Relaxed structures: P63/mmc NiSb(10-10) on Fm-3m CoSi2(110)

1 cell of NiSb(10-10) on 1 of CoSi2(110), with [1-210] along [1-10]; the film is strained by +4.0% and −4.1% in the plane and +0.3% along its normal. The learned potential PET-MAD placed the film on the substrate, for up to three pairs of terminations. DFT then relaxed up to 6 Å on each side of the interface, with the rest of the substrate held and the rest of the film rigid, and the same atoms of each slab alone.

The interface (7 Co, 8 Ni, 8 Sb and 14 Si atoms), relaxed in r2SCAN+rVV10:
37
Lattice="3.7533 0 0 0 5.3079 0 0 0 38.4" pbc="T T F"
Co 3.749 0.003 6.685
Si 1.873 4.032 6.749
Si 1.874 1.279 6.754
Si 0 1.322 8.528
Si 0 3.993 8.528
Co 1.876 2.656 8.554
Co 3.751 0.001 10.395
Si 1.876 1.327 10.428
Si 1.876 3.986 10.43
Si 0 1.327 12.279
Co 1.877 2.654 12.279
Si 0 3.981 12.279
Si 1.877 1.332 14.138
Si 1.877 3.985 14.156
Co 0.001 5.305 14.159
Si 0.002 1.325 15.96
Co 1.878 2.671 16.067
Si 0.002 4.01 16.056
Si 1.878 1.191 17.638
Co 0.002 0.04 17.933
Si 1.878 3.884 18.015
Ni 1.879 0.122 19.732
Sb 0.003 1.887 19.715
Ni 1.88 3.197 20.635
Sb 0.003 4.695 21.608
Sb 1.881 2.125 22.888
Ni 0.005 0.708 23.842
Ni 0.005 3.402 24.047
Sb 1.881 4.732 25.134
Sb 0.005 2.078 26.211
Ni 1.881 0.763 27.364
Ni 1.881 3.393 27.364
Sb 0.004 4.732 28.46
Sb 1.88 2.077 29.682
Ni 0.004 0.698 30.634
Ni 0.003 3.456 30.632
Sb 1.882 4.731 31.862

The strained slab of P63/mmc NiSb(10-10) alone (8 Ni and 8 Sb atoms), relaxed in r2SCAN+rVV10:
16
Lattice="3.7533 0 0 0 5.3079 0 0 0 25.6" pbc="T T F"
Sb 0.007 2.099 6.614
Ni 1.884 0.823 7.814
Ni 1.884 3.375 7.814
Sb 0.007 4.753 8.757
Sb 1.884 2.099 9.983
Ni 0.008 0.762 11.103
Ni 0.008 3.437 11.102
Sb 1.885 4.753 12.26
Sb 0.008 2.1 13.338
Ni 1.884 0.785 14.49
Ni 1.885 3.415 14.491
Sb 0.008 4.754 15.586
Sb 1.883 2.098 16.808
Ni 0.007 0.719 17.76
Ni 0.006 3.477 17.758
Sb 1.886 4.752 18.988
